Relaxed structures from a DFT study of gaseous Zr(OMe)4(OH2); name: aquatetramethoxozirconium

They can include metastable forms and fragments. An ion may have rearranged or come apart. Learned potentials proposed many of the starting structures.

The neutral form of Zr(OMe)4(OH2) (4 C, 14 H, 5 O and 1 Zr atoms, singlet), relaxed in ωB97X-D3(BJ):
24
pbc="F F F"
Zr 0.151 -0.039 -0.191
C 3.367 -0.03 -0.708
O 2.089 0.057 -0.151
H 3.965 -0.803 -0.192
H 3.9 0.933 -0.612
H 3.316 -0.291 -1.781
C -1.308 -2.786 0.361
O -0.641 -1.849 -0.445
H -2.278 -3.065 -0.09
H -0.707 -3.706 0.469
H -1.507 -2.386 1.373
C -1.54 2.525 -0.922
O -0.787 1.38 -1.227
H -2.522 2.491 -1.429
H -1.017 3.438 -1.259
H -1.722 2.617 0.165
C -0.593 0.694 2.952
O -0.407 0.374 1.608
H -1.193 1.616 3.056
H 0.377 0.855 3.456
H -1.124 -0.12 3.478
O 0.435 -0.596 -2.545
H -0.162 0.101 -2.865
H -0.094 -1.409 -2.501

The cation of Zr(OMe)4(OH2) (4 C, 14 H, 5 O and 1 Zr atoms, charge +1, doublet), relaxed in ωB97X-D3(BJ):
24
pbc="F F F"
Zr -0.314 -0.275 0.193
C 0.018 -1.023 -3.019
O -0.123 -0.653 -1.665
H -0.226 -0.171 -3.673
H 1.051 -1.348 -3.218
H -0.664 -1.856 -3.254
C 1.304 -2.142 2.4
O 0.556 -1.429 1.437
H 0.665 -2.401 3.259
H 1.706 -3.067 1.957
H 2.141 -1.522 2.757
C -1.825 2.543 1.082
O -1.248 1.333 0.645
H -1.062 3.173 1.567
H -2.252 3.091 0.227
H -2.624 2.338 1.812
C 2.085 1.714 -0.9
O 1.523 1.059 0.166
H 3.168 1.455 -0.906
H 1.605 1.497 -1.865
H 2.088 2.801 -0.662
O -2.214 -1.501 0.484
H -3.121 -1.238 0.277
H -2.236 -2.375 0.898

The anion of Zr(OMe)4(OH2) (4 C, 14 H, 5 O and 1 Zr atoms, charge -1, doublet), relaxed in ωB97X-D3(BJ):
24
pbc="F F F"
Zr -0.056 -0.005 -0.115
C 2.976 0.049 1.05
O 1.805 -0.462 0.525
H 3.756 0.183 0.269
H 3.405 -0.628 1.82
H 2.828 1.038 1.533
C 0.333 -3.046 -0.959
O -0.232 -1.784 -1.105
H 1.311 -2.997 -0.439
H -0.324 -3.726 -0.375
H 0.501 -3.524 -1.947
C -2.004 2.264 -1.204
O -1.468 0.982 -1.213
H -3.082 2.249 -1.471
H -1.496 2.927 -1.936
H -1.913 2.737 -0.205
C -0.047 1.339 2.808
O -0.334 1.239 1.459
H 0.771 0.654 3.12
H -0.931 1.095 3.438
H 0.268 2.369 3.081
O -2.268 -1.106 -3.034
H -2.195 -0.245 -2.58
H -1.604 -1.601 -2.519

The neutral form of Zr(OMe)3(OH2) (3 C, 11 H, 4 O and 1 Zr atoms, doublet), relaxed in ωB97X-D3(BJ):
19
pbc="F F F"
Zr -0.357 -0.208 -0.335
C 0.231 2.903 -1.333
O -0.024 1.613 -0.868
H 0.378 3.6 -0.488
H -0.614 3.274 -1.94
H 1.141 2.924 -1.959
C -1.44 0.69 2.544
O -1.318 -0.159 1.434
H -1.126 1.724 2.306
H -2.489 0.728 2.889
H -0.819 0.333 3.387
C 2.224 -2.059 -1.301
O 1.015 -1.437 -0.99
H 2.891 -2.099 -0.42
H 2.755 -1.516 -2.105
H 2.056 -3.095 -1.648
O -1.624 -2.237 -0.045
H -1.847 -1.979 0.872
H -1.034 -3.001 0

The cation of Zr(OMe)3(OH2) (3 C, 11 H, 4 O and 1 Zr atoms, charge +1, singlet), relaxed in ωB97X-D3(BJ):
19
pbc="F F F"
Zr 0.037 -0.391 0.082
C 1.599 1.316 2.427
O 0.968 0.478 1.473
H 2.276 2.018 1.916
H 0.839 1.881 2.988
H 2.181 0.698 3.127
C 1.29 0.303 -2.883
O 0.788 -0.144 -1.634
H 1.748 -0.543 -3.415
H 0.467 0.711 -3.49
H 2.05 1.083 -2.722
C -3.178 0.321 0.184
O -1.826 -0.105 0.162
H -3.427 0.819 -0.765
H -3.832 -0.554 0.316
H -3.335 1.02 1.019
O 0.384 -2.596 0.369
H 0.784 -3.174 -0.299
H 0.185 -3.141 1.146

The anion of Zr(OMe)3(OH2) (3 C, 11 H, 4 O and 1 Zr atoms, charge -1, singlet), relaxed in ωB97X-D3(BJ):
19
pbc="F F F"
Zr 0.037 0.114 -0.254
C 0.558 1.774 2.578
O 0.256 1.026 1.46
H 0.575 1.145 3.492
H 1.553 2.258 2.491
H -0.187 2.579 2.74
C 2.626 -0.169 -2.238
O 1.751 0.208 -1.237
H 2.129 -0.795 -3.007
H 3.049 0.717 -2.756
H 3.478 -0.754 -1.834
C -2.535 -1.244 1.087
O -1.699 -0.962 0.013
H -2.486 -2.318 1.367
H -2.272 -0.657 1.989
H -3.593 -1.013 0.842
O -0.747 -0.844 -2.348
H -1.509 -1.148 -1.803
H -0.983 0.084 -2.582
